Relaxed structures from a DFT study of a regular Ga-O bond near the interface of Al2O3 on Ga-terminated GaAs(001)

They can include metastable forms and reference structures, such as a clean host or a free molecule. Learned potentials proposed many of the starting structures, and made any amorphous part.

A reaction's end (Al56As48Ga56H4O95), relaxed in HSE06:
259
Lattice="11.3358 0 0 0 11.3358 0 -0.0466 0.1965 31.2178" pbc="T T T"
O 1.736 4.085 0.239
Ga 8.667 8.695 0.155
Ga 2.568 8.822 0.229
Ga 8.161 2.744 0.256
Ga 5.799 5.499 0.322
Ga 0.132 11.254 0.316
Ga 5.261 0.47 0.486
Ga 2.86 2.904 0.977
As 9.812 4.291 1.384
As 1.254 7.15 1.471
As 7.066 7.265 1.484
As 4.099 10.052 1.706
As 9.893 10.054 1.74
As 1.334 1.334 1.92
As 6.96 1.46 1.874
As 4.369 4.442 1.955
Ga 8.459 5.74 2.916
Ga 11.217 2.967 2.993
Ga 2.69 5.843 3.035
Ga 5.608 8.602 3.002
Ga 11.292 8.529 3.053
Ga 8.446 0.041 3.195
Ga 5.698 2.965 3.333
Ga 2.783 11.345 3.301
As 9.846 7.121 4.448
As 9.844 1.56 4.507
As 1.327 4.348 4.45
As 4.161 7.224 4.462
As 6.997 9.954 4.531
As 4.202 1.506 4.616
As 7.135 4.433 4.569
As 1.318 9.92 4.585
Ga 11.256 0.097 5.914
Ga 2.735 2.946 5.941
Ga 11.268 5.747 5.907
Ga 5.589 5.8 5.896
Ga 8.442 8.532 5.913
Ga 5.624 0.073 5.985
Ga 8.473 2.95 5.976
Ga 2.783 8.573 5.978
As 4.189 4.364 7.326
As 9.849 9.994 7.321
As 1.337 1.497 7.356
As 7.04 1.521 7.366
As 9.882 4.349 7.381
As 1.349 7.153 7.358
As 7.004 7.168 7.364
As 4.188 10.003 7.383
Ga 2.764 0.085 8.786
Ga 8.456 0.08 8.755
Ga 5.593 2.935 8.764
Ga 11.266 2.909 8.787
Ga 8.427 5.743 8.778
Ga 2.784 5.763 8.769
Ga 5.604 8.593 8.795
Ga 11.278 8.602 8.767
As 4.193 1.502 10.185
As 9.853 1.478 10.206
As 1.367 4.333 10.153
As 7.012 4.33 10.211
As 4.173 7.192 10.211
As 9.84 7.186 10.171
As 1.361 10 10.225
As 7.036 10.023 10.174
Ga 11.295 5.768 11.542
Ga 5.627 0.085 11.602
Ga 11.287 0.093 11.646
Ga 2.751 2.915 11.572
Ga 8.4 2.861 11.627
Ga 5.605 5.786 11.614
Ga 8.43 8.604 11.597
Ga 2.773 8.592 11.69
As 9.895 4.312 12.916
As 4.145 4.347 12.954
As 6.992 7.245 13.036
As 9.868 9.976 13.034
As 1.371 1.537 13.051
As 6.988 1.46 13.105
As 1.319 7.125 13.052
As 4.251 10.035 13.063
Ga 8.486 5.752 14.24
Ga 2.854 0.159 14.447
Ga 5.482 2.949 14.407
Ga 11.277 2.992 14.439
Ga 2.772 5.7 14.449
Ga 11.271 8.578 14.486
Ga 8.449 11.324 14.486
Ga 5.57 8.6 14.594
As 6.988 4.444 15.583
As 9.871 1.505 15.801
As 9.824 7.033 15.83
As 1.521 9.947 15.773
As 3.999 7.187 15.897
As 4.119 1.653 15.996
As 1.357 4.316 15.964
As 7.126 9.967 16.08
H 3.991 10.275 16.489
H 4.498 9.757 16.683
Ga 8.229 2.908 16.903
Ga 0.209 0.197 16.983
Ga 5.62 5.827 17.052
Ga 5.845 0.42 17.241
Ga 0.154 5.974 17.333
Ga 8.204 8.027 17.349
Ga 2.383 2.723 17.612
Ga 2.621 8.567 17.703
O 7.013 1.794 17.904
O 0.883 7.676 17.922
O 6.659 7.173 17.958
H 5.04 4.753 18.052
O 1.293 1.233 18.185
O 11.169 10.413 18.444
O 8.715 3.699 18.471
O 4.305 8.379 18.663
O 4.826 11.242 18.712
Al 11.091 8.708 18.821
O 11.257 5.078 18.931
O 9.418 8.016 18.867
O 2.831 3.882 19.01
O 2.334 9.987 19.207
Al 7.555 2.447 19.513
Al 5.813 7.615 19.553
Al 1.127 11.29 19.555
Al 10.033 3.881 19.696
Al 4.036 9.752 19.794
Al 5.224 0.794 20.133
O 6.39 3.781 20.091
Al 4.383 4.046 20.094
Al 1.383 4.753 20.135
O 4.923 6.054 20.237
O 6.933 0.761 20.337
O 9.14 2.312 20.325
O 1.886 6.597 20.294
O 0.345 3.172 20.361
O 7.341 6.91 20.406
O 6.07 9.307 20.45
Al 8.878 7.693 20.587
O -0.023 8.597 20.594
O 4.357 2.233 20.708
Al 7.229 5.201 20.818
O 10.903 11.281 20.788
O 9.042 4.918 20.87
O 1.861 0.885 21.001
Al 3.469 6.697 21.05
O 8.738 9.372 21.115
O 3.836 8.446 21.172
Al 7.334 10.503 21.215
O 4.285 11.019 21.193
O 3.079 4.653 21.284
Al 9.741 1.124 21.363
Al 0.575 7.075 21.414
Al 10.403 9.801 21.599
Al 0.9 2.203 21.673
O 0.301 5.3 21.652
Al 3.389 1.185 21.829
O 9.885 7.143 22.056
O 8.573 0.24 22.239
Al 5.026 9.271 22.254
Al 9.989 5.27 22.397
O 6.757 5.207 22.534
O 10.77 1.847 22.627
O 2.167 2.734 22.822
O 3.549 6.554 22.92
O 6.475 10.326 22.851
Al 2.984 4.476 23.039
O 1.055 7.686 23.019
O 6.041 7.873 23.045
O 6.677 2.111 23.275
O 9.022 3.857 23.322
Al 5.391 6.186 23.334
O 10.75 9.684 23.332
O 3.988 0.852 23.466
Al 7.231 3.797 23.517
O 4.631 4.377 23.627
O 3.727 9.405 23.609
Al 7.663 0.346 23.765
Al 10.654 7.625 23.828
Al 2.65 7.921 23.795
Al 9.84 2.458 24.005
O 10.635 5.829 24.027
Al 7.138 8.862 24.098
O 1.49 0.68 24.279
Al 5.338 1.616 24.284
Al 0.381 10.661 24.479
Al 3.082 10.894 24.459
Al 1.536 2.565 24.612
O 2.026 4.435 24.557
O 8.245 10.189 24.579
O 8.775 7.811 24.69
O 8.763 1.394 24.845
O 11.158 3.084 24.96
O 1.766 9.686 25.015
O 5.305 6.284 25.086
O 6.424 0.496 25.217
O 6.818 4.212 25.163
Al 5.011 4.456 25.415
Al 10.871 4.804 25.395
O 4.679 2.647 25.521
O 2.322 7.181 25.469
Al 9.484 9.379 25.507
O 11.022 8.173 25.571
O 6.115 8.954 25.631
O 10.61 10.774 25.83
O 3.991 11.394 25.937
Al 2.243 5.458 26.011
Al 1.335 8.462 26.229
O 9.394 5.129 26.33
Al 5.858 7.332 26.348
Al 7.793 1.148 26.421
O 2.025 2.294 26.373
Al 5.65 10.523 26.375
Al 8.964 7.096 26.502
Al 3.702 1.726 26.602
O 3.752 4.869 26.642
Al 7.608 4.569 26.719
O 0.626 5.229 26.731
O 7.344 6.503 26.824
O 7.92 2.777 27.04
O 8.882 8.906 27.101
O 4.613 7.237 27.588
Al 10.535 11.081 27.558
O 6.68 11.491 27.614
O 9.073 0.68 27.801
Al 0.858 2.294 27.772
O 6.043 4.529 27.789
O 2.085 9.016 27.75
O 4.828 9.839 27.849
O 0.693 0.552 28.023
O 10.672 3.159 27.989
O 9.951 6.912 27.991
Al 10.403 5.17 28.088
O 4.347 1.676 28.216
Al 4.503 5.54 28.257
Al 9.012 2.653 28.425
Al 3.742 8.541 28.388
O 11.01 9.695 28.513
O 8.617 4.513 28.73
Al 9.662 8.541 28.762
Al 4.831 11.316 28.768
Al 1.423 10.351 28.915
O 1.859 2.833 29.114
O 3.029 5.375 29.108
Al 7.693 11.454 29.214
Al 6.943 4.858 29.279
O 3.022 11.29 29.282
Al 3.132 1.713 29.529
O 0.096 5.338 29.576
O 5.678 6.026 29.729
O 8.423 9.842 29.713
Al 1.711 4.571 29.784
O 8.291 1.848 29.875
O 3.504 8.482 30.063
O 6.008 11.452 30.081
H 10.77 0.965 30.403
O 9.782 7.721 30.464
O 1.177 10.149 30.7
O 6.91 4.228 30.914
O 3.93 1.963 31.053
Ga 10.858 6.254 31.131

A reaction's end (Al56As48Ga56H4O95), relaxed in HSE06:
259
Lattice="11.3358 0 0 0 11.3358 0 -0.0466 0.1965 31.2178" pbc="T T T"
Ga 8.656 8.7 0.154
Ga 2.566 8.827 0.233
Ga 8.159 2.751 0.262
O 1.739 4.106 0.253
Ga 5.793 5.501 0.325
Ga 0.121 11.257 0.309
Ga 5.262 0.473 0.494
Ga 2.853 2.909 0.986
As 9.804 4.299 1.381
As 1.245 7.158 1.468
As 7.053 7.271 1.479
As 4.091 10.058 1.705
As 9.879 10.061 1.732
As 1.318 1.34 1.909
As 6.955 1.467 1.875
As 4.361 4.448 1.955
Ga 8.444 5.744 2.907
Ga 11.201 2.97 2.986
Ga 2.674 5.845 3.025
Ga 11.273 8.534 3.04
Ga 5.593 8.603 2.995
Ga 8.433 0.042 3.191
Ga 5.684 2.966 3.329
Ga 2.765 11.35 3.289
As 1.309 4.351 4.439
As 9.827 7.126 4.433
As 4.141 7.226 4.447
As 9.827 1.562 4.494
As 6.978 9.956 4.521
As 4.181 1.509 4.602
As 7.118 4.438 4.555
As 1.293 9.925 4.563
Ga 11.233 0.096 5.898
Ga 2.712 2.945 5.926
Ga 11.244 5.749 5.889
Ga 5.566 5.798 5.876
Ga 8.419 8.53 5.899
Ga 2.75 8.574 5.947
Ga 5.598 0.072 5.969
Ga 8.449 2.949 5.955
As 1.31 1.495 7.335
As 7.013 1.524 7.34
As 4.167 4.364 7.304
As 1.323 7.159 7.332
As 6.976 7.164 7.341
As 4.143 10.002 7.348
As 9.825 9.993 7.302
As 9.853 4.35 7.353
Ga 8.425 0.08 8.725
Ga 5.566 2.933 8.741
Ga 2.757 5.765 8.734
Ga 5.549 8.584 8.746
Ga 11.249 8.598 8.746
Ga 2.73 0.077 8.764
Ga 11.23 2.906 8.754
Ga 8.396 5.735 8.752
As 1.334 4.337 10.101
As 9.808 7.174 10.138
As 6.966 10.023 10.102
As 4.163 1.497 10.151
As 9.816 1.484 10.172
As 6.984 4.325 10.193
As 4.147 7.178 10.187
As 1.327 9.996 10.207
Ga 2.712 2.918 11.511
Ga 11.265 5.75 11.507
Ga 8.337 8.588 11.499
Ga 5.597 0.082 11.568
Ga 11.242 0.099 11.614
Ga 8.37 2.858 11.611
Ga 5.573 5.772 11.602
Ga 2.745 8.576 11.656
As 4.111 4.313 12.924
As 9.871 4.302 12.902
As 9.714 9.998 12.9
As 1.336 1.564 12.988
As 1.267 7.126 13.008
As 6.974 7.233 13.011
As 4.213 10.038 13.019
As 6.946 1.458 13.085
Ga 8.475 5.744 14.239
Ga 11.122 8.631 14.303
Ga 2.752 0.13 14.377
Ga 5.429 2.909 14.406
Ga 11.237 2.957 14.427
Ga 2.69 5.645 14.378
Ga 5.582 8.649 14.529
Ga 8.407 11.326 14.467
As 1.389 9.878 15.527
As 7.003 4.371 15.559
As 4.141 7.038 15.729
As 9.883 1.437 15.814
As 9.86 7.035 15.788
As 4.075 1.567 15.982
As 1.346 4.28 15.95
As 7.101 9.941 16.073
Ga 0.3 0.115 16.941
Ga 8.245 2.843 16.894
Ga 5.728 5.775 17.049
Ga 5.816 0.367 17.235
Ga 0.217 5.982 17.315
Ga 8.273 8.008 17.33
H 3.164 9.772 17.348
Ga 2.971 8.216 17.452
Ga 2.42 2.717 17.604
O 6.992 1.76 17.905
O 1.081 7.644 17.881
O 6.728 7.148 17.953
H 5.05 4.829 18.101
O 1.313 1.232 18.181
O 8.737 3.66 18.457
H 2.526 10.161 18.526
O 0.006 10.378 18.465
O 4.871 11.15 18.741
O 9.546 7.995 18.832
O 4.35 8.198 18.831
Al 11.258 8.662 18.796
O 11.292 5.092 18.929
O 2.874 3.875 19.011
Al 7.578 2.425 19.506
O 2.424 10.222 19.506
Al 5.908 7.547 19.578
Al 1.069 11.435 19.647
Al 10.053 3.88 19.689
Al 4.182 9.674 19.878
Al 5.266 0.761 20.135
O 6.421 3.757 20.104
Al 4.413 4.012 20.135
Al 1.422 4.753 20.141
O 6.974 0.731 20.337
O 9.158 2.312 20.335
O 1.938 6.588 20.321
O 0.366 3.176 20.367
O 5.023 6.015 20.352
O 7.434 6.896 20.397
Al 8.973 7.686 20.549
O 6.095 9.272 20.464
O 0.056 8.594 20.589
O 4.386 2.197 20.701
Al 7.247 5.191 20.836
O 10.902 11.306 20.786
O 9.075 4.909 20.877
O 1.857 0.957 21.087
Al 3.528 6.706 21.066
O 8.788 9.366 21.076
Al 7.372 10.481 21.228
O 4.368 11.007 21.249
O 3.107 4.625 21.299
O 3.844 8.459 21.276
Al 9.75 1.144 21.398
Al 0.625 7.069 21.439
Al 10.45 9.794 21.577
Al 0.919 2.289 21.745
O 0.344 5.291 21.673
Al 3.434 1.152 21.835
O 9.947 7.151 22.042
O 8.596 0.227 22.256
Al 5.05 9.271 22.341
Al 10.021 5.272 22.403
O 6.795 5.207 22.555
O 10.78 1.866 22.655
O 2.163 2.804 22.895
O 3.563 6.537 22.945
O 6.519 10.305 22.87
O 1.089 7.692 23.042
Al 2.997 4.518 23.072
O 6.067 7.864 23.08
O 6.696 2.116 23.287
O 9.048 3.867 23.339
O 10.787 9.702 23.315
Al 5.418 6.173 23.353
O 3.995 0.87 23.49
Al 7.26 3.798 23.537
O 4.652 4.379 23.65
O 3.762 9.416 23.683
Al 7.685 0.344 23.781
Al 10.688 7.64 23.833
Al 2.685 7.923 23.818
Al 9.86 2.476 24.041
O 10.653 5.846 24.033
Al 7.178 8.853 24.128
O 1.503 0.711 24.311
Al 5.355 1.633 24.3
Al 0.392 10.689 24.482
Al 3.087 10.918 24.5
O 2.034 4.489 24.6
O 8.272 10.196 24.603
Al 1.558 2.604 24.653
O 8.794 7.819 24.695
O 8.778 1.402 24.859
O 11.176 3.107 24.993
O 1.77 9.716 25.034
O 5.32 6.289 25.105
O 6.438 0.499 25.223
O 6.841 4.222 25.178
Al 5.033 4.465 25.441
Al 10.903 4.832 25.408
O 4.706 2.658 25.546
O 2.345 7.209 25.498
Al 9.507 9.385 25.527
O 11.039 8.189 25.575
O 6.141 8.961 25.651
O 10.623 10.787 25.837
O 4.006 11.415 25.967
Al 2.262 5.491 26.054
Al 1.348 8.489 26.242
O 9.415 5.146 26.336
Al 7.806 1.156 26.433
O 2.048 2.322 26.404
Al 5.872 7.339 26.365
Al 5.665 10.53 26.389
Al 8.979 7.101 26.514
Al 3.723 1.748 26.628
Al 7.629 4.579 26.734
O 3.769 4.878 26.665
O 0.638 5.259 26.761
O 7.359 6.512 26.837
O 7.936 2.786 27.048
O 8.892 8.909 27.11
O 4.624 7.248 27.6
Al 10.549 11.097 27.566
O 6.692 11.504 27.622
O 9.085 0.691 27.809
Al 0.871 2.309 27.792
O 6.053 4.538 27.793
O 2.098 9.034 27.764
O 4.843 9.848 27.862
O 0.706 0.566 28.031
O 10.684 3.172 28.003
O 9.967 6.925 28.001
Al 10.421 5.185 28.095
O 4.363 1.693 28.242
Al 4.511 5.551 28.272
Al 9.023 2.663 28.435
Al 3.753 8.552 28.4
O 11.019 9.707 28.514
O 8.623 4.525 28.73
Al 9.671 8.553 28.771
Al 4.838 11.326 28.779
Al 1.433 10.364 28.922
O 1.868 2.845 29.137
O 3.028 5.396 29.112
Al 7.7 11.464 29.224
Al 6.949 4.866 29.284
O 3.03 11.301 29.291
Al 3.14 1.723 29.546
O 0.101 5.348 29.589
O 5.681 6.031 29.733
O 8.427 9.851 29.713
Al 1.718 4.588 29.798
O 8.296 1.857 29.88
O 3.512 8.487 30.073
O 6.016 11.458 30.091
H 10.761 0.961 30.389
O 9.779 7.729 30.469
O 1.179 10.157 30.703
O 6.909 4.234 30.916
O 3.932 1.97 31.07
Ga 10.854 6.263 31.137

A reaction's end (Al56As48Ga56H4O95), relaxed in r2SCAN:
259
Lattice="11.3358 0 0 0 11.3358 0 -0.0466 0.1965 31.2178" pbc="T T T"
Ga 8.667 8.696 0.17
Ga 2.574 8.818 0.242
Ga 8.164 2.742 0.27
O 1.733 4.087 0.261
Ga 5.793 5.504 0.33
Ga 0.132 11.254 0.318
Ga 5.27 0.471 0.501
Ga 2.865 2.905 0.993
As 9.817 4.291 1.388
As 1.261 7.15 1.479
As 7.065 7.266 1.489
As 4.104 10.054 1.709
As 9.897 10.059 1.743
As 1.339 1.332 1.918
As 6.967 1.459 1.884
As 4.371 4.444 1.962
Ga 8.464 5.742 2.919
Ga 11.225 2.967 2.994
Ga 2.698 5.846 3.043
Ga 5.614 8.607 3.006
Ga 11.3 8.535 3.055
Ga 8.454 0.045 3.203
Ga 5.706 2.969 3.336
Ga 2.788 11.348 3.3
As 9.854 7.126 4.447
As 9.853 1.565 4.509
As 1.333 4.35 4.452
As 4.169 7.23 4.465
As 7.004 9.959 4.534
As 4.208 1.51 4.615
As 7.141 4.437 4.571
As 1.327 9.925 4.586
Ga 11.267 0.103 5.913
Ga 2.745 2.951 5.939
Ga 5.6 5.808 5.895
Ga 11.276 5.752 5.905
Ga 8.451 8.538 5.912
Ga 5.632 0.08 5.985
Ga 8.484 2.957 5.976
Ga 2.793 8.581 5.978
As 4.199 4.373 7.319
As 9.86 10.001 7.315
As 1.346 1.505 7.352
As 7.051 1.529 7.361
As 9.891 4.356 7.379
As 1.36 7.159 7.352
As 7.015 7.175 7.361
As 4.198 10.01 7.383
Ga 8.47 0.09 8.747
Ga 2.774 0.094 8.782
Ga 5.606 2.949 8.754
Ga 11.278 2.918 8.784
Ga 2.796 5.77 8.761
Ga 8.439 5.752 8.775
Ga 5.619 8.602 8.791
Ga 11.29 8.609 8.757
As 1.379 4.344 10.146
As 4.202 1.521 10.169
As 9.865 1.486 10.2
As 7.024 4.339 10.206
As 4.187 7.198 10.201
As 9.857 7.195 10.161
As 1.366 10.01 10.216
As 7.057 10.032 10.164
Ga 11.307 5.778 11.534
Ga 5.646 0.11 11.57
Ga 11.296 0.102 11.644
Ga 2.763 2.928 11.565
Ga 8.417 2.875 11.619
Ga 5.617 5.795 11.609
Ga 8.456 8.617 11.589
Ga 2.783 8.6 11.668
As 9.913 4.322 12.909
As 4.154 4.358 12.949
As 1.389 1.542 13.039
As 1.334 7.137 13.04
As 7.016 7.26 13.014
As 9.882 9.988 13.044
As 4.268 10.059 13.011
As 7 1.47 13.089
Ga 8.504 5.766 14.227
Ga 2.895 0.17 14.418
Ga 5.497 2.957 14.393
Ga 11.295 2.995 14.43
Ga 2.79 5.726 14.444
Ga 5.588 8.639 14.534
Ga 11.305 8.59 14.487
Ga 8.441 11.333 14.487
As 7.002 4.457 15.56
As 9.873 1.512 15.79
As 9.839 7.047 15.819
As 4.046 7.262 15.824
As 1.568 9.992 15.758
As 4.127 1.644 15.976
As 1.37 4.317 15.953
As 7.098 9.969 16.073
Ga 8.216 2.905 16.882
Ga 0.205 0.198 16.969
Ga 5.631 5.867 16.995
Ga 5.81 0.396 17.222
Ga 0.168 5.98 17.323
Ga 8.216 8.036 17.337
Ga 2.39 2.691 17.598
Ga 2.652 8.622 17.638
O 6.991 1.782 17.876
H 2.984 5.755 17.879
O 6.672 7.179 17.943
O 0.899 7.701 17.886
H 5.018 4.817 17.987
O 1.276 1.233 18.184
H 2.666 6.266 18.308
O 11.153 10.414 18.424
O 8.698 3.697 18.454
O 4.301 8.392 18.637
O 4.78 11.232 18.692
Al 11.106 8.707 18.813
O 11.264 5.078 18.93
O 9.43 8.006 18.86
O 2.846 3.772 19.044
O 2.309 9.988 19.209
Al 7.538 2.425 19.493
Al 5.815 7.615 19.533
Al 1.108 11.293 19.552
Al 10.021 3.871 19.678
Al 4.003 9.738 19.788
Al 5.209 0.768 20.121
O 6.371 3.768 20.074
Al 4.38 3.995 20.115
Al 1.372 4.73 20.152
O 4.919 6.056 20.23
O 6.922 0.741 20.312
O 9.123 2.302 20.31
O 1.867 6.587 20.313
O 0.328 3.155 20.358
O 7.34 6.903 20.394
O 6.068 9.297 20.435
Al 8.88 7.68 20.576
O -0.018 8.596 20.593
O 4.371 2.206 20.743
Al 7.218 5.194 20.801
O 10.891 11.28 20.775
O 9.036 4.905 20.862
O 1.854 0.875 21.006
Al 3.462 6.689 21.048
O 8.735 9.357 21.119
O 3.818 8.44 21.165
Al 7.33 10.488 21.203
O 4.275 10.993 21.192
O 3.074 4.64 21.279
Al 9.729 1.123 21.357
Al 0.556 7.065 21.427
Al 10.403 9.798 21.594
Al 0.893 2.195 21.678
O 0.303 5.273 21.671
Al 3.383 1.159 21.838
O 9.891 7.124 22.047
O 8.561 0.236 22.23
Al 5.008 9.272 22.248
Al 9.981 5.247 22.4
O 6.75 5.197 22.523
O 10.762 1.833 22.629
O 2.156 2.732 22.829
O 6.463 10.321 22.843
O 3.535 6.543 22.92
Al 2.967 4.475 23.04
O 1.04 7.672 23.034
O 6.028 7.865 23.032
O 6.667 2.099 23.263
O 9.014 3.841 23.316
Al 5.383 6.178 23.323
O 10.746 9.685 23.329
O 3.98 0.831 23.475
Al 7.224 3.785 23.507
O 4.62 4.361 23.618
O 3.715 9.394 23.613
Al 7.651 0.339 23.759
Al 10.638 7.611 23.839
Al 2.639 7.907 23.805
Al 9.836 2.447 24.011
O 10.621 5.815 24.035
Al 7.128 8.853 24.085
O 1.484 0.681 24.291
Al 5.33 1.61 24.28
Al 0.37 10.663 24.481
Al 3.071 10.88 24.477
Al 1.533 2.563 24.623
O 2.019 4.436 24.569
O 8.237 10.182 24.571
O 8.767 7.802 24.682
O 8.753 1.386 24.846
O 11.152 3.076 24.97
O 1.749 9.681 25.031
O 5.291 6.275 25.079
O 6.413 0.489 25.216
O 6.809 4.201 25.157
Al 4.998 4.444 25.407
Al 10.865 4.796 25.408
O 4.673 2.637 25.522
O 2.318 7.174 25.483
Al 9.468 9.378 25.513
O 11.007 8.16 25.584
O 6.104 8.948 25.622
O 10.596 10.772 25.832
Al 2.24 5.452 26.03
O 3.977 11.382 25.957
Al 1.323 8.453 26.246
O 9.384 5.12 26.338
Al 5.846 7.326 26.341
Al 7.786 1.144 26.426
O 2.025 2.299 26.385
Al 5.643 10.514 26.381
Al 8.957 7.088 26.507
Al 3.7 1.721 26.614
Al 7.597 4.561 26.712
O 3.752 4.854 26.653
O 0.619 5.226 26.749
O 7.332 6.495 26.817
O 7.92 2.776 27.046
O 8.861 8.901 27.104
O 4.607 7.223 27.587
Al 10.536 11.083 27.561
O 6.678 11.485 27.619
O 9.073 0.68 27.811
Al 0.861 2.293 27.784
O 6.049 4.518 27.804
O 2.085 9.006 27.766
O 4.83 9.827 27.861
O 0.7 0.547 28.026
O 10.673 3.154 27.999
O 9.94 6.908 28.002
Al 10.398 5.167 28.108
O 4.351 1.673 28.229
Al 4.508 5.528 28.266
Al 9.012 2.647 28.437
Al 3.744 8.526 28.4
O 11.005 9.69 28.51
O 8.63 4.507 28.759
Al 9.651 8.54 28.77
Al 4.829 11.306 28.782
Al 1.422 10.345 28.923
O 1.859 2.832 29.132
O 3.034 5.375 29.125
Al 7.691 11.45 29.226
Al 6.952 4.855 29.295
O 3.021 11.286 29.301
Al 3.137 1.714 29.545
O 0.1 5.341 29.589
O 5.687 6.033 29.734
O 8.424 9.836 29.718
Al 1.713 4.571 29.803
O 8.283 1.842 29.886
O 3.517 8.471 30.08
O 6.01 11.445 30.094
H 10.779 0.957 30.399
O 9.784 7.721 30.476
O 1.17 10.135 30.708
O 6.901 4.22 30.931
O 3.944 1.971 31.065
Ga 10.859 6.257 31.145
